Relaxed structures: Fm-3m Cu(100) on Fd-3m Y2Ti2O7(100)

8 cells of Cu(100) on 1 of Y2Ti2O7(100), with [010] along [011]; the film is strained by −0.2% and −0.2% in the plane and +0.3% along its normal. The learned potential PET-MAD placed the film on the substrate, for up to three pairs of terminations. DFT then relaxed up to 6 Å on each side of the interface, with the rest of the substrate held and the rest of the film rigid, and the same atoms of each slab alone.

The interface (Cu56O56Ti16Y16), relaxed in r2SCAN+rVV10:
144
Lattice="7.1271 0 0 0 7.1271 0 0 0 48" pbc="T T F"
O 1.437 1.555 6.891
O 1.432 5.567 6.895
Y 1.88 3.56 7.816
Ti 1.342 7.125 7.806
O 6.942 0.001 8.937
O 0.252 3.563 9.146
O 2.249 1.294 9.22
O 2.248 5.834 9.223
O 3.549 3.562 9.636
Y 0.084 1.777 10.32
Y 0.085 5.354 10.319
Ti 3.37 1.833 10.497
Ti 3.372 5.287 10.495
O 3.602 0 11.269
O 5.123 2.097 11.455
O 5.124 5.031 11.454
O 0.037 -0.001 11.686
O 2.043 2.11 11.69
O 2.044 5.018 11.691
O 0.022 3.562 12.213
Y 5.338 0.001 12.826
Ti 5.426 3.565 12.801
Y 1.76 0 12.934
Ti 1.798 3.564 13.042
O 3.564 3.564 13.706
O 3.564 0 14.16
O 1.461 2.103 14.16
O 5.666 2.103 14.16
O 1.461 5.024 14.16
O 5.666 5.024 14.16
O 0 0 14.614
Ti 0 1.782 15.42
Y 3.564 1.782 15.42
Ti 0 5.345 15.42
Y 3.564 5.345 15.42
O 0 3.564 16.226
O 1.461 1.461 16.68
O 5.666 1.461 16.68
O 3.564 3.564 16.68
O 1.461 5.666 16.68
O 5.666 5.666 16.68
O 3.564 0 17.134
Ti 1.782 0 17.94
Ti 5.345 0 17.94
Y 1.782 3.564 17.94
Y 5.345 3.564 17.94
O 0 0 18.746
O 2.103 1.461 19.2
O 5.024 1.461 19.2
O 0 3.564 19.2
O 2.103 5.666 19.2
O 5.024 5.666 19.2
O 3.564 3.564 19.653
Y 0 1.782 20.459
Ti 3.564 1.782 20.459
Y 0 5.345 20.459
Ti 3.564 5.345 20.459
O 3.564 0 21.265
O 0 0 21.719
O 2.103 2.103 21.719
O 5.024 2.103 21.719
O 2.103 5.024 21.719
O 5.024 5.024 21.719
O 0 3.564 22.173
Ti 5.327 3.564 22.848
Y 5.308 0.002 22.909
Ti 1.842 3.568 22.99
Y 1.784 7.117 23.038
O 3.582 3.567 23.729
O 3.611 0.002 24.178
O 5.609 2.088 24.216
O 5.617 5.04 24.206
O 1.572 2.051 24.415
O 1.575 5.082 24.418
O 0.021 0.004 24.61
Ti 6.992 1.817 25.351
Ti 6.982 5.318 25.357
Y 3.624 1.837 25.465
Y 3.657 5.313 25.494
O 0.036 3.569 26.145
O 3.925 3.561 26.69
O 5.973 1.344 26.793
O 5.903 5.79 26.756
O 3.466 0.022 26.87
Ti 4.935 0.03 27.947
Y 5.67 3.522 27.913
O 4.752 1.619 28.977
O 4.817 5.639 29.019
Cu 5.825 1.062 30.545
Cu 3.832 2.723 30.493
Cu 3.752 6.342 30.531
Cu 1.986 1.049 30.562
Cu 0.341 2.883 30.573
Cu 2.063 4.539 30.559
Cu 5.715 4.649 30.593
Cu 0.401 6.349 30.573
Cu 0.307 1.035 32.334
Cu 3.878 1.008 32.307
Cu 2.131 2.799 32.317
Cu 5.649 2.829 32.306
Cu 0.31 4.608 32.345
Cu 3.873 4.563 32.293
Cu 2.12 6.371 32.322
Cu 5.657 6.411 32.333
Cu 2.096 1.029 34.115
Cu 5.656 1.046 34.114
Cu 0.328 2.816 34.105
Cu 3.89 2.806 34.121
Cu 2.1 4.59 34.11
Cu 5.651 4.602 34.11
Cu 0.33 6.38 34.122
Cu 3.884 6.367 34.111
Cu 0.32 1.032 35.892
Cu 3.883 1.032 35.892
Cu 2.102 2.814 35.892
Cu 5.665 2.814 35.892
Cu 0.32 4.596 35.892
Cu 3.883 4.596 35.892
Cu 2.102 6.378 35.892
Cu 5.665 6.378 35.892
Cu 2.101 1.033 37.65
Cu 5.665 1.033 37.65
Cu 0.32 2.815 37.65
Cu 3.883 2.815 37.65
Cu 2.101 4.597 37.65
Cu 5.665 4.597 37.65
Cu 0.32 6.378 37.65
Cu 3.883 6.378 37.65
Cu 0.317 1.031 39.431
Cu 3.881 1.031 39.431
Cu 2.099 2.813 39.431
Cu 5.663 2.813 39.431
Cu 0.317 4.595 39.431
Cu 3.881 4.595 39.431
Cu 2.099 6.377 39.431
Cu 5.663 6.377 39.431
Cu 2.099 1.031 41.153
Cu 5.662 1.031 41.153
Cu 0.317 2.813 41.153
Cu 3.881 2.813 41.153
Cu 2.099 4.594 41.153
Cu 5.662 4.594 41.153
Cu 0.317 6.376 41.153
Cu 3.881 6.376 41.153

The strained slab of Fm-3m Cu(100) alone (Cu56), relaxed in r2SCAN+rVV10:
56
Lattice="7.1271 0 0 0 7.1271 0 0 0 24" pbc="T T F"
Cu 2.111 1.036 6.651
Cu 5.671 1.036 6.651
Cu 0.328 2.817 6.651
Cu 3.891 2.82 6.651
Cu 2.108 4.6 6.651
Cu 5.674 4.6 6.651
Cu 0.327 6.383 6.651
Cu 3.89 6.38 6.652
Cu 0.327 1.037 8.397
Cu 3.891 1.037 8.397
Cu 2.109 2.818 8.397
Cu 5.673 2.818 8.397
Cu 0.328 4.6 8.397
Cu 3.891 4.6 8.398
Cu 2.109 6.382 8.398
Cu 5.673 6.382 8.398
Cu 2.11 1.037 10.208
Cu 5.673 1.036 10.207
Cu 0.328 2.818 10.208
Cu 3.892 2.818 10.208
Cu 2.109 4.6 10.207
Cu 5.673 4.6 10.207
Cu 0.328 6.382 10.207
Cu 3.891 6.382 10.207
Cu 0.328 1.036 12.002
Cu 3.892 1.036 12.002
Cu 2.11 2.818 12.002
Cu 5.673 2.818 12.002
Cu 0.328 4.6 12.002
Cu 3.892 4.6 12.002
Cu 2.11 6.382 12.002
Cu 5.673 6.382 12.002
Cu 2.11 1.038 13.76
Cu 5.673 1.038 13.76
Cu 0.328 2.819 13.76
Cu 3.892 2.819 13.76
Cu 2.11 4.601 13.76
Cu 5.673 4.601 13.76
Cu 0.328 6.383 13.76
Cu 3.892 6.383 13.76
Cu 0.326 1.036 15.541
Cu 3.889 1.036 15.541
Cu 2.107 2.818 15.541
Cu 5.671 2.818 15.541
Cu 0.326 4.599 15.541
Cu 3.889 4.599 15.541
Cu 2.107 6.381 15.541
Cu 5.671 6.381 15.541
Cu 2.107 1.035 17.263
Cu 5.67 1.035 17.263
Cu 0.325 2.817 17.263
Cu 3.889 2.817 17.263
Cu 2.107 4.599 17.263
Cu 5.67 4.599 17.263
Cu 0.325 6.38 17.263
Cu 3.889 6.38 17.263

The interface (Cu56O56Ti16Y16), relaxed in r2SCAN+rVV10:
144
Lattice="7.1271 0 0 0 7.1271 0 0 0 48" pbc="T T F"
O 1.925 5.839 6.939
Y 2.168 3.989 8.193
Ti 1.789 7.102 8.194
O 2.769 1.557 8.679
O 0.155 0.417 8.805
O 0.303 3.689 9.102
O 4.84 6.044 9.242
O 2.008 5.826 9.471
O 3.584 3.689 9.831
Y 6.817 5.609 10.075
Ti 3.458 1.916 10.463
Y 7.096 2.03 10.472
Ti 3.726 5.542 10.514
O 3.562 0.151 11.377
O 2.003 2.161 11.499
O 5.071 2.2 11.451
O 7.112 0.076 11.627
O 5.132 5.122 11.698
O 2.234 5.06 11.848
O 7.118 3.546 12.263
Ti 1.793 3.687 12.949
Y 1.768 7.095 12.909
Y 5.387 0.023 12.967
Ti 5.38 3.6 12.974
O 3.564 3.564 13.753
O 3.564 0 14.207
O 1.461 2.103 14.207
O 5.666 2.103 14.207
O 1.461 5.024 14.207
O 5.666 5.024 14.207
O 0 0 14.661
Ti 0 1.782 15.467
Y 3.564 1.782 15.467
Ti 0 5.345 15.467
Y 3.564 5.345 15.467
O 0 3.564 16.273
O 1.461 1.461 16.727
O 5.666 1.461 16.727
O 3.564 3.564 16.727
O 1.461 5.666 16.727
O 5.666 5.666 16.727
O 3.564 0 17.181
Ti 1.782 0 17.987
Ti 5.345 0 17.987
Y 1.782 3.564 17.987
Y 5.345 3.564 17.987
O 0 0 18.793
O 2.103 1.461 19.247
O 5.024 1.461 19.247
O 0 3.564 19.247
O 2.103 5.666 19.247
O 5.024 5.666 19.247
O 3.564 3.564 19.701
Y 0 1.782 20.507
Ti 3.564 1.782 20.507
Y 0 5.345 20.507
Ti 3.564 5.345 20.507
O 3.564 0 21.313
O 0 0 21.767
O 2.103 2.103 21.767
O 5.024 2.103 21.767
O 2.103 5.024 21.767
O 5.024 5.024 21.767
O 0 3.564 22.22
Y 1.815 0.001 23.017
Ti 5.351 3.448 23.027
Ti 1.807 3.535 22.991
Y 5.329 0.059 23.05
O 3.548 3.573 23.736
O 5.738 2.088 24.179
O 1.539 2.041 24.263
O 3.56 7.093 24.334
O 5.57 5.01 24.395
O 1.519 4.988 24.468
O -0.001 7.031 24.608
Ti 7.022 5.259 25.433
Ti 0.172 1.632 25.517
Y 3.544 5.144 25.466
Y 3.327 1.626 25.825
O 0.018 3.505 26.128
O 5.617 1.326 26.617
O 1.362 1.192 26.732
O 3.915 3.512 26.824
O 3.675 6.775 27.142
O 6.261 5.667 27.152
Y 5.766 3.318 27.821
Ti 5.27 7.109 27.809
O 5.472 1.365 29.114
Cu 2.765 0.336 30.525
Cu 6.412 0.344 30.504
Cu 1.063 2.217 30.546
Cu 2.785 3.992 30.524
Cu 1.012 5.696 30.529
Cu 4.604 5.656 30.524
Cu 4.505 2.232 30.551
Cu 6.392 3.999 30.649
Cu 1.017 0.389 32.27
Cu 4.575 0.374 32.295
Cu 2.806 2.156 32.292
Cu 6.373 2.159 32.321
Cu 4.568 3.937 32.325
Cu 1.04 3.95 32.323
Cu 2.811 5.737 32.29
Cu 6.369 5.773 32.325
Cu 2.797 0.384 34.101
Cu 6.371 0.393 34.108
Cu 1.034 2.158 34.106
Cu 4.584 2.154 34.105
Cu 2.802 3.947 34.11
Cu 6.37 3.956 34.093
Cu 1.032 5.736 34.104
Cu 4.584 5.728 34.102
Cu 1.024 0.384 35.89
Cu 4.588 0.384 35.89
Cu 2.806 2.166 35.89
Cu 6.37 2.166 35.89
Cu 1.024 3.947 35.89
Cu 4.588 3.947 35.89
Cu 2.806 5.729 35.89
Cu 6.37 5.729 35.89
Cu 2.806 0.385 37.648
Cu 6.37 0.385 37.648
Cu 1.024 2.167 37.648
Cu 4.588 2.167 37.648
Cu 2.806 3.948 37.648
Cu 6.37 3.948 37.648
Cu 1.024 5.73 37.648
Cu 4.588 5.73 37.648
Cu 1.022 0.383 39.429
Cu 4.585 0.383 39.429
Cu 2.804 2.165 39.429
Cu 6.367 2.165 39.429
Cu 1.022 3.947 39.429
Cu 4.585 3.947 39.429
Cu 2.804 5.728 39.429
Cu 6.367 5.728 39.429
Cu 2.803 0.382 41.151
Cu 6.367 0.382 41.151
Cu 1.021 2.164 41.151
Cu 4.585 2.164 41.151
Cu 2.803 3.946 41.151
Cu 6.367 3.946 41.151
Cu 1.021 5.728 41.151
Cu 4.585 5.728 41.151
